Relaxed structures: P63/mmc V2AlC(0001) on P63/mmc PtSb(10-10)

16 cells of V2AlC(0001) on 5 of PtSb(10-10), with [7-5-20] along [2-423]; the film is strained by +4.4% and −4.3% in the plane and +0.1% along its normal. The learned potential PET-MAD placed the film on the substrate, for up to three pairs of terminations. DFT then relaxed up to 6 Å on each side of the interface, with the rest of the substrate held and the rest of the film rigid, and the same atoms of each slab alone.

The interface (32 Al, 32 C, 40 Pt, 40 Sb and 64 V atoms), relaxed in r2SCAN+rVV10:
208
Lattice="-8.3199 5.5203 0 -4.16 -11.0406 0 0 0 40.32" pbc="T T F"
Sb -4.16 -9.662 7.24
Sb -8.32 -4.142 7.24
Sb -4.16 -4.142 7.24
Sb -8.32 1.378 7.24
Sb -4.16 1.378 7.24
Pt -6.242 -8.294 8.453
Pt -10.406 -5.515 8.455
Pt -6.246 -5.515 8.455
Pt -2.086 -5.515 8.455
Pt -10.402 -2.774 8.453
Pt -6.242 -2.774 8.453
Pt -2.082 -2.774 8.453
Pt -6.246 0.005 8.455
Pt -2.086 0.005 8.455
Pt -6.242 2.747 8.453
Sb -8.321 -6.904 9.496
Sb -4.161 -6.904 9.496
Sb -8.321 -1.383 9.496
Sb -4.161 -1.383 9.496
Sb -8.321 4.137 9.496
Sb -10.4 -4.142 10.78
Sb -6.24 -4.142 10.78
Sb -2.08 -4.142 10.78
Sb -6.24 1.378 10.78
Sb -2.08 1.378 10.78
Pt -8.32 -8.276 11.944
Pt -4.16 -8.276 11.944
Pt -8.321 -5.525 11.941
Pt -4.161 -5.525 11.941
Pt -8.32 -2.756 11.944
Pt -4.16 -2.756 11.944
Pt -8.321 -0.004 11.941
Pt -4.161 -0.004 11.941
Pt -0.001 -0.004 11.941
Pt -8.32 2.765 11.944
Sb -6.24 -6.9 13.129
Sb -10.4 -1.38 13.129
Sb -6.24 -1.38 13.129
Sb -2.08 -1.38 13.129
Sb -6.24 4.14 13.129
Sb -4.16 -9.661 14.33
Sb -8.32 -4.14 14.33
Sb -4.16 -4.14 14.33
Sb -8.32 1.38 14.33
Sb -4.16 1.38 14.33
Pt -6.323 -8.24 15.438
Pt -6.206 -5.522 15.478
Pt -2.05 -2.763 15.486
Pt -10.415 -2.715 15.482
Pt -6.279 -0.073 15.463
Pt -1.967 -0.017 15.506
Pt -6.245 2.758 15.516
Pt -10.38 -5.526 15.566
Pt -6.313 -2.771 15.659
Pt -10.266 0.008 15.691
Sb -4.126 -6.818 16.643
Sb -4.125 -1.433 16.616
Sb -8.328 -6.943 16.84
Sb -8.288 4.161 16.849
Sb -8.285 -1.378 17.075
Sb -6.101 -9.517 17.723
Sb -6.133 1.273 17.728
Sb -6.911 -4.301 17.767
Sb -10.31 -4.074 17.854
Sb -1.869 -3.99 17.926
Pt -3.924 0.1 18.74
Pt -4.048 -8.188 18.893
Sb -6.015 3.919 19.901
Sb -5.321 -1.667 20.037
Sb -10.664 -0.981 20.038
Sb -6.052 -6.964 20.086
Pt -8.059 -1.747 20.111
Sb -1.704 -0.608 20.113
Pt -8.792 2.566 20.079
Pt -11.698 -4.922 20.206
Pt -8.887 -4.469 20.174
Pt -5.992 -4.25 20.189
Pt -3.226 -3.749 20.206
Pt -3.915 2.304 20.235
Pt -6.74 0.838 20.267
V -3.955 -7.746 22.223
V -8.575 -6.375 22.206
V -7.571 -3.586 22.249
V -3.634 -0.1 22.19
V -7.368 4.006 22.241
V -4.937 -10.457 22.345
V -10.413 -4.262 22.268
V -4.702 -2.973 22.305
V -1.832 -2.293 22.286
V -6.578 -0.809 22.313
V -8.342 1.228 22.26
V -5.477 1.936 22.276
V -6.771 -8.4 22.356
V -5.706 -5.664 22.375
V -2.872 -5.022 22.36
V -9.393 -1.519 22.362
C -10.178 -5.911 23.311
C -3.427 -1.75 23.316
C -5.231 0.312 23.344
C -7.078 2.378 23.347
C -3.67 -9.332 23.407
C -8.361 -7.961 23.405
C -2.658 -6.637 23.448
C -7.323 -5.225 23.363
C -4.447 -4.553 23.448
C -1.616 -3.873 23.418
C -9.138 -3.146 23.402
C -6.279 -2.453 23.384
C -0.584 -1.066 23.389
C -8.124 -0.391 23.431
C -2.389 0.991 23.389
C -5.484 -7.291 23.455
V -5.246 -8.922 24.547
V -7.093 -6.825 24.538
V -11.746 -5.468 24.505
V -8.902 -4.787 24.49
V -6.052 -4.072 24.524
V -3.188 -3.365 24.519
V -10.717 -2.723 24.53
V -7.846 -2.028 24.531
V -4.992 -1.305 24.486
V -2.163 -0.639 24.488
V -6.809 0.761 24.503
V -3.968 1.43 24.498
V -8.638 2.822 24.502
V -5.796 3.523 24.487
V -4.215 -6.166 24.562
V -9.661 0.067 24.558
Al -6.864 -8.487 26.674
Al -4.004 -7.797 26.674
Al -8.684 -6.417 26.674
Al -5.824 -5.727 26.674
Al -2.964 -5.037 26.674
Al -10.504 -4.347 26.674
Al -7.644 -3.657 26.674
Al -4.784 -2.966 26.674
Al -1.924 -2.276 26.674
Al -9.464 -1.586 26.674
Al -6.604 -0.896 26.674
Al -3.744 -0.206 26.674
Al -0.884 0.484 26.674
Al -8.424 1.174 26.674
Al -5.564 1.864 26.674
Al -7.384 3.934 26.674
V -5.274 -8.922 28.825
V -7.094 -6.852 28.825
V -4.234 -6.162 28.825
V -11.774 -5.472 28.825
V -8.914 -4.782 28.825
V -6.054 -4.092 28.825
V -3.194 -3.402 28.825
V -10.734 -2.712 28.825
V -7.874 -2.022 28.825
V -5.014 -1.332 28.825
V -2.154 -0.642 28.825
V -9.694 0.048 28.825
V -6.834 0.738 28.825
V -3.974 1.428 28.825
V -8.654 2.808 28.825
V -5.794 3.498 28.825
C -3.707 -9.376 29.957
C -8.387 -7.996 29.957
C -5.527 -7.306 29.957
C -2.667 -6.616 29.957
C -10.207 -5.926 29.957
C -7.347 -5.236 29.957
C -4.487 -4.546 29.957
C -1.627 -3.856 29.957
C -9.167 -3.166 29.957
C -6.307 -2.476 29.957
C -3.447 -1.786 29.957
C -0.587 -1.096 29.957
C -8.127 -0.406 29.957
C -5.267 0.284 29.957
C -2.407 0.974 29.957
C -7.087 2.354 29.957
V -6.821 -8.452 31.078
V -3.961 -7.762 31.078
V -8.641 -6.382 31.078
V -5.781 -5.692 31.078
V -2.921 -5.002 31.078
V -10.461 -4.312 31.078
V -7.601 -3.622 31.078
V -4.741 -2.932 31.078
V -1.881 -2.242 31.078
V -9.421 -1.552 31.078
V -6.561 -0.862 31.078
V -3.701 -0.172 31.078
V -0.841 0.518 31.078
V -8.381 1.208 31.078
V -5.521 1.898 31.078
V -7.341 3.969 31.078
Al -5.238 -8.897 33.282
Al -7.058 -6.827 33.282
Al -4.198 -6.137 33.282
Al -11.738 -5.447 33.282
Al -8.878 -4.757 33.282
Al -6.018 -4.067 33.282
Al -3.158 -3.377 33.282
Al -10.698 -2.687 33.282
Al -7.838 -1.997 33.282
Al -4.978 -1.307 33.282
Al -2.118 -0.616 33.282
Al -9.658 0.074 33.282
Al -6.798 0.764 33.282
Al -3.938 1.454 33.282
Al -8.618 2.834 33.282
Al -5.758 3.524 33.282

The strained slab of P63/mmc V2AlC(0001) alone (32 Al, 32 C and 64 V atoms), relaxed in r2SCAN+rVV10:
128
Lattice="-8.3199 5.5203 0 -4.16 -11.0406 0 0 0 24" pbc="T T F"
V -4.845 -10.461 6.516
V -6.665 -8.391 6.516
V -3.805 -7.701 6.515
V -8.485 -6.321 6.516
V -5.625 -5.631 6.515
V -2.765 -4.94 6.515
V -10.305 -4.25 6.515
V -7.445 -3.56 6.516
V -4.585 -2.87 6.516
V -1.725 -2.18 6.515
V -9.265 -1.49 6.515
V -6.405 -0.8 6.516
V -3.545 -0.11 6.515
V -8.225 1.27 6.515
V -5.365 1.96 6.515
V -7.185 4.03 6.516
C -3.57 -9.33 7.563
C -8.25 -7.95 7.563
C -5.39 -7.259 7.563
C -2.53 -6.569 7.563
C -10.07 -5.879 7.563
C -7.21 -5.189 7.563
C -4.35 -4.499 7.563
C -1.49 -3.809 7.563
C -9.03 -3.119 7.563
C -6.17 -2.429 7.563
C -3.31 -1.739 7.563
C -0.45 -1.049 7.563
C -7.99 -0.359 7.563
C -5.13 0.331 7.563
C -2.27 1.021 7.563
C -6.95 2.401 7.563
V -5.146 -8.881 8.717
V -6.966 -6.811 8.717
V -4.106 -6.121 8.717
V -11.646 -5.431 8.717
V -8.786 -4.741 8.717
V -5.926 -4.051 8.717
V -3.066 -3.361 8.717
V -10.605 -2.67 8.717
V -7.746 -1.98 8.717
V -4.886 -1.29 8.717
V -2.026 -0.6 8.717
V -9.566 0.09 8.717
V -6.706 0.78 8.717
V -3.846 1.47 8.717
V -8.526 2.85 8.717
V -5.666 3.54 8.717
Al -4.928 -10.526 10.876
Al -6.748 -8.456 10.876
Al -3.888 -7.766 10.876
Al -8.568 -6.386 10.876
Al -5.708 -5.696 10.876
Al -2.848 -5.006 10.876
Al -10.388 -4.316 10.876
Al -7.528 -3.626 10.876
Al -4.668 -2.936 10.876
Al -1.808 -2.246 10.876
Al -9.348 -1.556 10.876
Al -6.488 -0.865 10.876
Al -3.628 -0.175 10.876
Al -8.308 1.205 10.876
Al -5.448 1.895 10.876
Al -7.268 3.965 10.876
V -5.158 -8.891 13.027
V -6.978 -6.821 13.027
V -4.118 -6.131 13.027
V -11.658 -5.441 13.027
V -8.798 -4.751 13.027
V -5.938 -4.061 13.027
V -3.078 -3.371 13.027
V -10.618 -2.681 13.027
V -7.758 -1.991 13.027
V -4.898 -1.301 13.027
V -2.038 -0.611 13.027
V -9.578 0.079 13.027
V -6.718 0.769 13.027
V -3.858 1.459 13.027
V -8.538 2.839 13.027
V -5.678 3.529 13.027
C -3.592 -9.345 14.16
C -8.272 -7.965 14.16
C -5.412 -7.275 14.16
C -2.552 -6.585 14.16
C -10.092 -5.895 14.16
C -7.232 -5.205 14.16
C -4.372 -4.515 14.16
C -1.512 -3.825 14.16
C -9.052 -3.135 14.16
C -6.192 -2.445 14.16
C -3.332 -1.755 14.16
C -0.472 -1.065 14.16
C -8.012 -0.375 14.16
C -5.152 0.315 14.16
C -2.292 1.005 14.16
C -6.972 2.385 14.16
V -4.886 -10.491 15.28
V -6.706 -8.421 15.28
V -3.845 -7.731 15.28
V -8.525 -6.351 15.28
V -5.666 -5.661 15.28
V -2.805 -4.971 15.28
V -10.345 -4.281 15.28
V -7.485 -3.591 15.28
V -4.625 -2.901 15.28
V -1.766 -2.211 15.28
V -9.305 -1.521 15.28
V -6.446 -0.831 15.28
V -3.586 -0.141 15.28
V -8.265 1.239 15.28
V -5.406 1.929 15.28
V -7.226 3.999 15.28
Al -5.123 -8.866 17.484
Al -6.943 -6.796 17.484
Al -4.083 -6.106 17.484
Al -11.623 -5.416 17.484
Al -8.763 -4.726 17.484
Al -5.903 -4.036 17.484
Al -3.043 -3.346 17.484
Al -10.583 -2.656 17.484
Al -7.723 -1.966 17.484
Al -4.863 -1.276 17.484
Al -2.003 -0.586 17.484
Al -9.543 0.104 17.484
Al -6.683 0.795 17.484
Al -3.823 1.484 17.484
Al -8.503 2.865 17.484
Al -5.643 3.555 17.484

The interface (32 Al, 32 C, 40 Pt, 40 Sb and 64 V atoms), relaxed in r2SCAN+rVV10:
208
Lattice="-8.3199 5.5203 0 -4.16 -11.0406 0 0 0 40.32" pbc="T T F"
Sb -4.16 -9.662 7.213
Sb -8.32 -4.142 7.213
Sb -4.16 -4.142 7.213
Sb -8.32 1.378 7.213
Sb -4.16 1.378 7.213
Pt -6.242 -8.294 8.426
Pt -10.406 -5.515 8.427
Pt -6.246 -5.515 8.427
Pt -2.086 -5.515 8.427
Pt -10.402 -2.774 8.426
Pt -6.242 -2.774 8.426
Pt -2.082 -2.774 8.426
Pt -6.246 0.005 8.427
Pt -2.086 0.005 8.427
Pt -6.242 2.747 8.426
Sb -8.321 -6.904 9.469
Sb -4.161 -6.904 9.469
Sb -8.321 -1.383 9.469
Sb -4.161 -1.383 9.469
Sb -8.321 4.137 9.469
Sb -10.4 -4.142 10.753
Sb -6.24 -4.142 10.753
Sb -2.08 -4.142 10.753
Sb -6.24 1.378 10.753
Sb -2.08 1.378 10.753
Pt -8.32 -8.276 11.916
Pt -4.16 -8.276 11.916
Pt -8.321 -5.525 11.913
Pt -4.161 -5.525 11.913
Pt -8.32 -2.756 11.916
Pt -4.16 -2.756 11.916
Pt -8.321 -0.004 11.913
Pt -4.161 -0.004 11.913
Pt -0.001 -0.004 11.913
Pt -8.32 2.765 11.916
Sb -6.24 -6.9 13.102
Sb -10.4 -1.38 13.102
Sb -6.24 -1.38 13.102
Sb -2.08 -1.38 13.102
Sb -6.24 4.14 13.102
Sb -4.16 -9.661 14.303
Sb -8.32 -4.14 14.303
Sb -4.16 -4.14 14.303
Sb -8.32 1.38 14.303
Sb -4.16 1.38 14.303
Pt -2.093 -2.77 15.418
Pt -6.187 -2.742 15.364
Pt -2.015 0.021 15.445
Pt -6.301 -8.282 15.51
Pt -10.32 -5.569 15.461
Pt -10.45 -2.802 15.498
Pt -6.27 -0.006 15.495
Pt -2.167 -5.569 15.561
Pt -6.287 -5.532 15.591
Pt -6.178 2.722 15.623
Sb -4.122 -1.282 16.518
Sb -8.318 4.092 16.547
Sb -8.339 -1.468 16.613
Sb -4.2 -7.028 16.715
Sb -8.314 -6.874 16.896
Sb -1.979 -4.113 17.842
Sb -6.2 -3.999 17.778
Sb -10.431 -4.22 17.871
Sb -6.071 1.358 18.04
Sb -6.489 -9.466 18.089
Pt -4.079 -2.603 18.72
Pt -0.125 0.031 18.678
Pt -8.248 -0.064 18.841
Pt -8.333 -3.062 18.942
Pt -4.248 -8.279 19.24
Sb -5.337 -5.937 19.707
Sb -6.747 3.761 19.669
Sb -6.111 -1.317 19.878
Sb -2.107 -1.181 19.912
Sb -10.334 -1.536 19.954
Pt -4.273 0.675 20.339
Pt -7.026 -7.855 20.381
Pt -8.991 -5.458 20.35
Pt -3.195 -4.552 20.424
Pt -8.879 2.069 20.432
Al -4.118 -8.637 21.975
Al -8.774 -7.267 22.131
Al -10.58 -5.15 22.2
Al -7.72 -4.455 22.207
Al -4.807 -3.814 22.244
Al -8.489 0.357 22.241
Al -5.977 -6.63 22.349
Al -2.089 -3.123 22.329
Al -9.522 -2.415 22.336
Al -3.85 -0.97 22.289
Al -0.95 -0.337 22.302
Al -5.668 1.049 22.292
Al -2.834 1.652 22.266
Al -7.507 3.076 22.287
Al -3.025 -5.93 22.407
Al -6.708 -1.776 22.384
V -5.35 -9.734 24.34
V -10.807 -3.536 24.334
V -5.853 2.684 24.35
V -7.674 4.738 24.349
V -7.193 -7.686 24.415
V -4.306 -7.015 24.351
V -8.973 -5.62 24.385
V -6.117 -4.914 24.354
V -7.947 -2.859 24.384
V -5.072 -2.154 24.382
V -2.233 -1.47 24.395
V -9.739 -0.76 24.404
V -6.888 -0.084 24.386
V -4.046 0.602 24.433
V -8.733 1.982 24.433
V -3.269 -4.238 24.453
C -5.593 -8.129 25.498
C -10.269 -6.742 25.496
C -7.402 -6.048 25.509
C -4.561 -5.385 25.51
C -12.091 -4.672 25.467
C -9.238 -3.989 25.492
C -6.364 -3.299 25.502
C -3.509 -2.602 25.535
C -11.046 -1.918 25.493
C -8.176 -1.227 25.518
C -5.33 -0.539 25.526
C -2.456 0.165 25.511
C -10.005 0.843 25.549
C -7.14 1.544 25.51
C -4.301 2.228 25.53
C -8.966 3.616 25.514
V -4.014 -8.577 26.621
V -8.701 -7.185 26.647
V -5.832 -6.503 26.63
V -2.983 -5.829 26.647
V -10.524 -5.115 26.621
V -7.655 -4.431 26.633
V -9.477 -2.372 26.635
V -6.608 -1.677 26.644
V -0.886 -0.281 26.627
V -5.58 1.095 26.648
V -2.708 1.78 26.646
V -7.385 3.171 26.634
V -4.804 -3.748 26.651
V -1.931 -3.045 26.664
V -3.753 -0.98 26.656
V -8.424 0.394 26.654
Al -5.264 -9.685 28.783
Al -7.084 -7.615 28.783
Al -4.224 -6.925 28.783
Al -8.904 -5.545 28.783
Al -6.044 -4.855 28.783
Al -3.184 -4.165 28.783
Al -10.724 -3.475 28.783
Al -7.864 -2.785 28.783
Al -5.004 -2.094 28.783
Al -2.144 -1.404 28.783
Al -9.684 -0.714 28.783
Al -6.824 -0.024 28.783
Al -3.964 0.666 28.783
Al -8.644 2.046 28.783
Al -5.784 2.736 28.783
Al -7.604 4.806 28.783
V -6.856 -9.249 30.942
V -3.996 -8.559 30.942
V -8.676 -7.178 30.942
V -5.816 -6.488 30.942
V -2.956 -5.798 30.942
V -10.496 -5.108 30.942
V -7.636 -4.418 30.942
V -4.776 -3.728 30.942
V -1.916 -3.038 30.942
V -9.456 -2.348 30.942
V -6.596 -1.658 30.942
V -3.736 -0.968 30.942
V -0.876 -0.278 30.942
V -8.416 0.412 30.942
V -5.556 1.102 30.942
V -7.376 3.172 30.942
C -5.563 -8.103 32.078
C -10.243 -6.723 32.078
C -7.383 -6.033 32.078
C -4.523 -5.343 32.078
C -12.063 -4.653 32.078
C -9.203 -3.963 32.078
C -6.343 -3.272 32.078
C -3.483 -2.582 32.078
C -11.023 -1.892 32.078
C -8.163 -1.202 32.078
C -5.303 -0.512 32.078
C -2.443 0.178 32.078
C -9.983 0.868 32.078
C -7.123 1.558 32.078
C -4.263 2.248 32.078
C -8.943 3.628 32.078
V -5.313 -9.723 33.142
V -7.133 -7.653 33.142
V -4.273 -6.963 33.142
V -8.953 -5.583 33.142
V -6.093 -4.893 33.142
V -3.233 -4.203 33.142
V -10.773 -3.513 33.142
V -7.913 -2.823 33.142
V -5.053 -2.133 33.142
V -2.193 -1.442 33.142
V -9.733 -0.752 33.142
V -6.873 -0.062 33.142
V -4.013 0.628 33.142
V -8.693 2.008 33.142
V -5.833 2.698 33.142
V -7.653 4.768 33.142

The strained slab of P63/mmc V2AlC(0001) alone (32 Al, 32 C and 64 V atoms), relaxed in r2SCAN+rVV10:
128
Lattice="-8.3199 5.5203 0 -4.16 -11.0406 0 0 0 24" pbc="T T F"
Al -4.108 -8.654 6.572
Al -8.788 -7.274 6.572
Al -5.928 -6.584 6.572
Al -3.068 -5.894 6.572
Al -10.607 -5.204 6.572
Al -7.748 -4.514 6.572
Al -4.888 -3.824 6.572
Al -2.028 -3.134 6.572
Al -9.568 -2.444 6.572
Al -6.707 -1.754 6.572
Al -3.848 -1.064 6.572
Al -0.988 -0.373 6.572
Al -8.527 0.317 6.572
Al -5.668 1.007 6.572
Al -2.808 1.697 6.572
Al -7.487 3.077 6.572
V -5.378 -9.786 8.727
V -7.198 -7.716 8.727
V -4.338 -7.026 8.727
V -9.018 -5.646 8.727
V -6.158 -4.956 8.727
V -3.298 -4.266 8.727
V -10.838 -3.576 8.727
V -7.978 -2.886 8.727
V -5.118 -2.195 8.727
V -2.258 -1.505 8.727
V -9.798 -0.815 8.727
V -6.938 -0.125 8.727
V -4.078 0.565 8.727
V -8.758 1.945 8.727
V -5.898 2.635 8.727
V -7.718 4.705 8.727
C -5.622 -8.161 9.855
C -10.302 -6.78 9.855
C -7.442 -6.09 9.855
C -4.582 -5.4 9.855
C -12.122 -4.71 9.855
C -9.262 -4.02 9.855
C -6.402 -3.33 9.855
C -3.542 -2.64 9.855
C -11.082 -1.95 9.855
C -8.222 -1.26 9.855
C -5.362 -0.57 9.855
C -2.502 0.12 9.855
C -10.042 0.81 9.855
C -7.182 1.5 9.855
C -4.322 2.19 9.855
C -9.002 3.57 9.855
V -4.05 -8.61 10.983
V -8.73 -7.229 10.983
V -5.87 -6.539 10.983
V -3.01 -5.849 10.983
V -10.55 -5.159 10.983
V -7.69 -4.469 10.983
V -4.83 -3.779 10.983
V -1.97 -3.089 10.983
V -9.51 -2.399 10.983
V -6.65 -1.709 10.983
V -3.79 -1.019 10.983
V -0.93 -0.329 10.983
V -8.47 0.361 10.983
V -5.61 1.051 10.983
V -2.75 1.741 10.983
V -7.43 3.121 10.983
Al -5.301 -9.724 13.124
Al -7.121 -7.654 13.124
Al -4.261 -6.964 13.124
Al -8.941 -5.584 13.124
Al -6.081 -4.893 13.124
Al -3.222 -4.203 13.124
Al -10.761 -3.513 13.124
Al -7.901 -2.823 13.124
Al -5.041 -2.133 13.124
Al -2.182 -1.443 13.124
Al -9.721 -0.753 13.124
Al -6.861 -0.063 13.124
Al -4.002 0.627 13.124
Al -8.681 2.007 13.124
Al -5.821 2.697 13.124
Al -7.641 4.767 13.124
V -4.033 -8.597 15.284
V -8.713 -7.217 15.284
V -5.853 -6.527 15.284
V -2.993 -5.837 15.284
V -10.533 -5.147 15.284
V -7.673 -4.457 15.284
V -4.813 -3.767 15.284
V -1.953 -3.077 15.284
V -9.493 -2.387 15.284
V -6.633 -1.697 15.284
V -3.773 -1.007 15.284
V -0.913 -0.317 15.284
V -8.453 0.373 15.284
V -5.593 1.063 15.284
V -2.733 1.753 15.284
V -7.413 3.133 15.284
C -5.6 -8.142 16.419
C -10.28 -6.761 16.419
C -7.42 -6.072 16.419
C -4.56 -5.381 16.419
C -12.1 -4.691 16.419
C -9.24 -4.001 16.419
C -6.38 -3.311 16.419
C -3.52 -2.621 16.419
C -11.06 -1.931 16.419
C -8.2 -1.241 16.419
C -5.34 -0.551 16.419
C -2.48 0.139 16.419
C -10.02 0.829 16.419
C -7.16 1.519 16.419
C -4.3 2.209 16.419
C -8.98 3.589 16.419
V -5.35 -9.762 17.483
V -7.17 -7.692 17.483
V -4.31 -7.002 17.483
V -8.99 -5.622 17.483
V -6.13 -4.931 17.483
V -3.27 -4.241 17.483
V -10.81 -3.551 17.483
V -7.95 -2.861 17.483
V -5.09 -2.171 17.483
V -2.23 -1.481 17.483
V -9.77 -0.791 17.483
V -6.91 -0.101 17.483
V -4.05 0.589 17.483
V -8.73 1.969 17.483
V -5.87 2.659 17.483
V -7.69 4.729 17.483
